Relaxed structures: Pm-3m Ti3InN(100) on Im-3m W(100)

5 cells of Ti3InN(100) on 9 of W(100), with [02-1] along [001]; the film is strained by +1.4% and +1.4% in the plane and −1.5% along its normal. The learned potential PET-MAD placed the film on the substrate, for up to three pairs of terminations. DFT then relaxed up to 6 Å on each side of the interface, with the rest of the substrate held and the rest of the film rigid, and the same atoms of each slab alone.

The interface (15 In, 15 N, 45 Ti and 72 W atoms), relaxed in r2SCAN+rVV10:
147
Lattice="9.4765 0 0 0 9.4765 0 0 0 38.4" pbc="T T F"
W 1.586 1.579 7.582
W 4.745 1.579 7.582
W 7.904 1.579 7.582
W 1.586 4.738 7.582
W 4.745 4.738 7.582
W 7.904 4.738 7.582
W 1.586 7.897 7.582
W 4.745 7.897 7.582
W 7.904 7.897 7.582
W 0.002 0.001 8.977
W 3.161 0.001 8.977
W 6.32 0.001 8.977
W 0.002 3.159 8.977
W 3.161 3.159 8.977
W 6.32 3.159 8.977
W 0.002 6.318 8.977
W 3.161 6.318 8.977
W 6.32 6.318 8.977
W 1.58 1.579 10.627
W 4.739 1.579 10.627
W 7.898 1.579 10.627
W 1.58 4.738 10.627
W 4.739 4.738 10.627
W 7.898 4.738 10.627
W 1.58 7.897 10.627
W 4.739 7.897 10.627
W 7.898 7.897 10.627
W 0 0 12.171
W 3.159 0 12.171
W 6.318 0 12.171
W 0 3.159 12.171
W 3.159 3.159 12.171
W 6.318 3.159 12.171
W 0 6.318 12.171
W 3.159 6.318 12.171
W 6.318 6.318 12.171
W 1.581 1.575 13.769
W 4.735 1.581 13.769
W 7.897 1.579 13.764
W 1.58 4.737 13.767
W 4.733 4.743 13.772
W 7.895 4.739 13.765
W 1.584 7.893 13.77
W 4.738 7.898 13.772
W 7.897 7.896 13.768
W 6.312 0.001 15.327
W 3.152 3.16 15.323
W 6.305 3.161 15.317
W 9.471 3.156 15.32
W 0.001 6.316 15.319
W 6.311 6.32 15.333
W -0.001 9.471 15.321
W 3.158 9.47 15.348
W 3.159 6.315 15.354
W 1.571 1.565 16.925
W 4.727 1.585 16.93
W 7.893 1.586 16.914
W 1.562 4.731 16.928
W 7.872 4.741 16.923
W 4.722 4.761 16.943
W 1.587 7.872 16.937
W 4.769 7.895 16.946
W 7.908 7.903 16.927
W 6.353 0.031 18.444
W 3.113 3.176 18.409
W 6.275 3.203 18.416
W 9.442 6.248 18.411
W 0.001 9.464 18.438
W 9.428 3.15 18.454
W 6.316 6.328 18.5
W 3.19 9.436 18.525
W 3.176 6.361 18.592
Ti 1.494 1.622 20.043
Ti 7.741 1.683 20.07
Ti 1.292 7.678 20.101
N 3.255 7.845 20.087
Ti 8.034 7.878 20.133
Ti 4.671 1.779 20.179
Ti 1.503 4.622 20.166
Ti 4.614 4.65 20.213
Ti 7.8 4.755 20.182
Ti 5.211 8.055 20.262
N 2.99 3.095 20.519
N 6.2 3.272 20.522
N 9.412 6.128 20.512
N 6.727 0.039 20.569
Ti 3.021 9.4 21.297
In 8.96 2.91 22.377
In 6.558 6.573 22.42
Ti 7.418 0.062 22.52
Ti 2.498 2.293 22.468
Ti 6.046 3.545 22.52
Ti 0.076 5.982 22.495
Ti 3.658 7.484 22.615
In 0.752 8.85 22.579
In 2.942 4.941 22.683
In 4.89 0.962 22.88
Ti 7.706 4.831 24.546
Ti 2.848 0.125 24.592
N 7.683 0.102 24.598
Ti 0.132 1.141 24.645
Ti 6.828 1.978 24.637
N 2.06 2.058 24.558
Ti 1.079 3.918 24.612
N 5.843 3.866 24.573
N 0.084 5.797 24.57
Ti 4.846 5.765 24.648
N 3.843 7.688 24.62
Ti 8.586 7.69 24.627
Ti 3.957 2.994 24.679
Ti 1.922 6.775 24.687
Ti 5.789 8.524 24.663
Ti 7.679 0.114 26.661
In 4.836 1.061 26.672
Ti 1.993 2.01 26.661
In 8.627 2.957 26.672
Ti 5.784 3.905 26.661
In 2.941 4.852 26.672
Ti 0.098 5.8 26.661
In 6.732 6.747 26.672
Ti 3.889 7.695 26.661
In 1.046 8.642 26.672
N 7.673 0.111 28.674
N 1.987 2.007 28.674
N 5.777 3.902 28.674
N 0.091 5.797 28.674
N 3.882 7.693 28.674
Ti 2.942 0.116 28.769
Ti 0.094 1.056 28.77
Ti 6.733 2.011 28.769
Ti 3.884 2.952 28.77
Ti 1.047 3.906 28.769
Ti 7.675 4.847 28.77
Ti 4.838 5.801 28.769
Ti 1.989 6.742 28.77
Ti 8.628 7.697 28.769
Ti 5.78 8.637 28.77
Ti 7.68 0.111 30.685
Ti 1.994 2.006 30.685
Ti 5.785 3.901 30.685
Ti 0.099 5.796 30.685
Ti 3.89 7.692 30.685
In 4.838 1.058 30.835
In 8.629 2.953 30.835
In 2.943 4.848 30.835
In 6.734 6.744 30.835
In 1.048 8.639 30.835

The strained slab of Pm-3m Ti3InN(100) alone (15 In, 15 N and 45 Ti atoms), relaxed in r2SCAN+rVV10:
75
Lattice="9.4765 0 0 0 9.4765 0 0 0 24" pbc="T T F"
N 7.661 0.091 6.797
N 1.975 1.986 6.797
N 5.766 3.882 6.797
N 0.08 5.777 6.797
N 3.87 7.673 6.797
Ti 2.923 0.091 7.058
Ti 0.08 1.039 7.058
Ti 6.714 1.986 7.058
Ti 3.871 2.934 7.058
Ti 1.027 3.882 7.059
Ti 7.661 4.829 7.058
Ti 4.817 5.778 7.058
Ti 1.975 6.725 7.058
Ti 8.609 7.672 7.058
Ti 5.766 8.62 7.058
Ti 7.661 0.091 8.976
In 4.818 1.039 8.982
Ti 1.975 1.987 8.976
In 8.608 2.934 8.982
Ti 5.766 3.882 8.976
In 2.922 4.83 8.982
Ti 0.08 5.777 8.976
In 6.713 6.725 8.982
Ti 3.87 7.673 8.976
In 1.027 8.62 8.982
Ti 2.922 0.092 11.033
N 7.66 0.092 11.005
Ti 0.079 1.039 11.033
N 1.974 1.987 11.005
Ti 6.712 1.987 11.033
Ti 3.87 2.934 11.033
Ti 1.026 3.882 11.033
N 5.765 3.882 11.005
Ti 7.66 4.83 11.033
N 0.079 5.778 11.005
Ti 4.817 5.778 11.033
Ti 1.975 6.725 11.033
N 3.87 7.673 11.005
Ti 8.607 7.673 11.033
Ti 5.765 8.62 11.033
Ti 7.66 0.092 13.053
In 4.817 1.039 13.063
Ti 1.974 1.987 13.053
In 8.607 2.934 13.063
Ti 5.764 3.882 13.053
In 2.921 4.829 13.063
Ti 0.078 5.778 13.053
In 6.712 6.725 13.063
Ti 3.869 7.673 13.053
In 1.026 8.62 13.063
N 7.653 0.089 15.065
N 1.967 1.984 15.065
N 5.758 3.88 15.065
N 0.072 5.775 15.065
N 3.862 7.67 15.065
Ti 2.923 0.093 15.161
Ti 0.074 1.034 15.161
Ti 6.713 1.988 15.161
Ti 3.865 2.929 15.161
Ti 1.027 3.884 15.161
Ti 7.655 4.824 15.161
Ti 4.818 5.779 15.161
Ti 1.969 6.72 15.161
Ti 8.609 7.674 15.161
Ti 5.76 8.615 15.161
Ti 7.66 0.088 17.076
Ti 1.975 1.983 17.076
Ti 5.765 3.879 17.076
Ti 0.079 5.774 17.076
Ti 3.87 7.669 17.076
In 4.819 1.035 17.226
In 8.609 2.931 17.226
In 2.923 4.826 17.226
In 6.714 6.721 17.226
In 1.028 8.617 17.226

The interface (15 In, 15 N, 45 Ti and 72 W atoms), relaxed in r2SCAN+rVV10:
147
Lattice="9.4765 0 0 0 9.4765 0 0 0 38.4" pbc="T T F"
W 1.586 1.579 7.598
W 4.745 1.579 7.598
W 7.904 1.579 7.598
W 1.586 4.738 7.598
W 4.745 4.738 7.598
W 7.904 4.738 7.598
W 1.586 7.897 7.598
W 4.745 7.897 7.598
W 7.904 7.897 7.598
W 0.002 0.001 8.993
W 3.161 0.001 8.993
W 6.32 0.001 8.993
W 0.002 3.159 8.993
W 3.161 3.159 8.993
W 6.32 3.159 8.993
W 0.002 6.318 8.993
W 3.161 6.318 8.993
W 6.32 6.318 8.993
W 1.58 1.579 10.644
W 4.739 1.579 10.644
W 7.898 1.579 10.644
W 1.58 4.738 10.644
W 4.739 4.738 10.644
W 7.898 4.738 10.644
W 1.58 7.897 10.644
W 4.739 7.897 10.644
W 7.898 7.897 10.644
W 0 0 12.188
W 3.159 0 12.188
W 6.318 0 12.188
W 0 3.159 12.188
W 3.159 3.159 12.188
W 6.318 3.159 12.188
W 0 6.318 12.188
W 3.159 6.318 12.188
W 6.318 6.318 12.188
W 1.582 1.578 13.786
W 4.74 1.583 13.786
W 7.9 1.584 13.786
W 1.577 4.736 13.786
W 4.735 4.741 13.787
W 7.894 4.735 13.786
W 1.583 7.895 13.786
W 4.734 7.9 13.786
W 7.897 7.897 13.775
W 3.163 0.006 15.341
W 6.323 0.01 15.339
W 0.005 3.155 15.341
W 6.312 3.164 15.341
W 3.154 6.313 15.341
W 6.308 6.324 15.339
W 9.47 6.31 15.339
W 0.009 9.472 15.339
W 3.159 3.16 15.357
W 7.926 1.588 16.937
W 7.867 4.732 16.937
W 1.586 7.869 16.937
W 4.731 7.928 16.937
W 7.897 7.899 16.93
W 1.598 1.559 16.966
W 4.76 1.599 16.966
W 1.557 4.721 16.966
W 4.719 4.761 16.966
W 6.407 0.044 18.442
W 9.386 6.277 18.442
W 6.275 6.41 18.442
W 0.042 9.388 18.442
W 9.461 3.137 18.463
W 3.158 3.16 18.454
W 6.332 3.183 18.463
W 3.135 6.334 18.463
W 3.181 9.464 18.463
Ti 7.897 7.9 20.137
Ti 1.712 1.153 20.24
Ti 5.166 1.716 20.24
Ti 1.15 4.607 20.239
Ti 4.604 5.169 20.239
In 8.2 1.455 20.306
In 7.593 4.867 20.305
In 1.452 7.595 20.306
In 4.864 8.203 20.305
In 3.157 3.162 21.154
Ti 6.662 0.134 22.289
Ti 9.128 6.19 22.289
Ti 6.185 6.667 22.289
N 7.895 7.9 22.319
Ti 0.129 9.132 22.29
N 1.995 0.422 22.385
N 5.897 2 22.385
N 0.418 4.325 22.384
N 4.32 5.902 22.384
Ti 7.895 3.163 22.531
Ti 3.159 7.901 22.531
Ti 3.891 1.056 22.638
Ti 1.05 2.428 22.636
Ti 5.263 3.896 22.637
Ti 2.423 5.27 22.635
Ti 7.895 7.9 24.44
Ti 2.063 0.313 24.505
In 8.772 1.268 24.528
Ti 6.006 2.07 24.505
In 3.157 3.163 24.536
Ti 0.307 4.256 24.505
In 7.018 5.057 24.529
Ti 4.249 6.013 24.505
In 1.263 7.024 24.528
In 5.052 8.778 24.529
N 2.206 0.322 26.54
N 5.997 2.217 26.54
N 0.311 4.112 26.54
N 4.101 6.008 26.54
N 7.892 7.903 26.54
Ti 6.947 0.324 26.559
Ti 4.102 1.263 26.559
Ti 1.261 2.22 26.559
Ti 7.892 3.158 26.559
Ti 5.052 4.115 26.559
Ti 2.207 5.054 26.559
Ti 8.842 6.01 26.559
Ti 5.997 6.949 26.559
Ti 3.156 7.905 26.559
Ti 0.311 8.844 26.559
Ti 2.209 0.319 28.603
In 8.845 1.267 28.593
Ti 5.999 2.214 28.603
In 3.159 3.162 28.593
Ti 0.313 4.11 28.603
In 6.95 5.057 28.593
Ti 4.104 6.005 28.603
In 1.264 6.953 28.593
Ti 7.895 7.9 28.603
In 5.055 8.848 28.593
Ti 6.952 0.313 30.54
Ti 4.108 1.263 30.54
Ti 1.266 2.208 30.54
Ti 7.898 3.159 30.54
Ti 5.056 4.104 30.54
Ti 2.212 5.054 30.54
Ti 8.847 5.999 30.54
Ti 6.003 6.949 30.54
Ti 3.161 7.894 30.54
Ti 0.317 8.845 30.54
N 2.215 0.315 30.79
N 6.006 2.21 30.79
N 0.32 4.106 30.79
N 4.111 6.001 30.79
N 7.901 7.896 30.79

The strained slab of Pm-3m Ti3InN(100) alone (15 In, 15 N and 45 Ti atoms), relaxed in r2SCAN+rVV10:
75
Lattice="9.4765 0 0 0 9.4765 0 0 0 24" pbc="T T F"
In 8.841 1.27 6.769
In 3.155 3.165 6.769
In 6.946 5.06 6.769
In 1.26 6.955 6.769
In 5.051 8.851 6.769
Ti 2.21 0.321 6.905
Ti 6 2.216 6.905
Ti 0.314 4.111 6.905
Ti 4.105 6.007 6.905
Ti 7.896 7.902 6.905
N 2.206 0.323 8.888
Ti 6.945 0.323 8.937
Ti 4.102 1.269 8.938
Ti 1.259 2.218 8.937
N 5.996 2.218 8.888
Ti 7.892 3.165 8.938
N 0.31 4.113 8.888
Ti 5.049 4.114 8.937
Ti 2.206 5.06 8.938
N 4.101 6.009 8.888
Ti 8.84 6.009 8.937
Ti 5.997 6.955 8.938
Ti 3.154 7.904 8.937
N 7.892 7.904 8.888
Ti 0.311 8.851 8.938
Ti 2.204 0.323 10.938
Ti 5.995 2.219 10.938
Ti 0.309 4.114 10.938
Ti 4.099 6.009 10.938
Ti 7.89 7.904 10.938
In 8.839 1.27 10.957
In 3.153 3.165 10.957
In 6.944 5.061 10.957
In 1.258 6.956 10.957
In 5.049 8.851 10.957
N 2.203 0.325 12.98
Ti 6.943 0.327 12.999
Ti 4.098 1.266 12.999
Ti 1.257 2.223 12.999
N 5.993 2.22 12.98
Ti 7.889 3.161 12.999
N 0.307 4.115 12.98
Ti 5.048 4.118 12.999
Ti 2.203 5.057 12.999
N 4.098 6.011 12.98
Ti 8.839 6.013 12.999
Ti 5.993 6.952 12.999
Ti 3.153 7.909 12.999
N 7.888 7.906 12.98
Ti 0.307 8.847 12.999
Ti 2.205 0.322 15.043
In 8.842 1.27 15.033
Ti 5.996 2.217 15.043
In 3.156 3.165 15.033
Ti 0.31 4.113 15.043
In 6.946 5.06 15.033
Ti 4.1 6.008 15.043
In 1.261 6.956 15.033
Ti 7.891 7.903 15.043
In 5.051 8.851 15.033
Ti 6.948 0.316 16.98
Ti 4.104 1.266 16.98
Ti 1.262 2.211 16.98
Ti 7.895 3.162 16.98
Ti 5.053 4.107 16.98
Ti 2.209 5.057 16.98
Ti 8.843 6.002 16.98
Ti 5.999 6.952 16.98
Ti 3.157 7.897 16.98
Ti 0.313 8.848 16.98
N 2.212 0.318 17.23
N 6.002 2.213 17.23
N 0.316 4.109 17.23
N 4.107 6.004 17.23
N 7.898 7.899 17.23
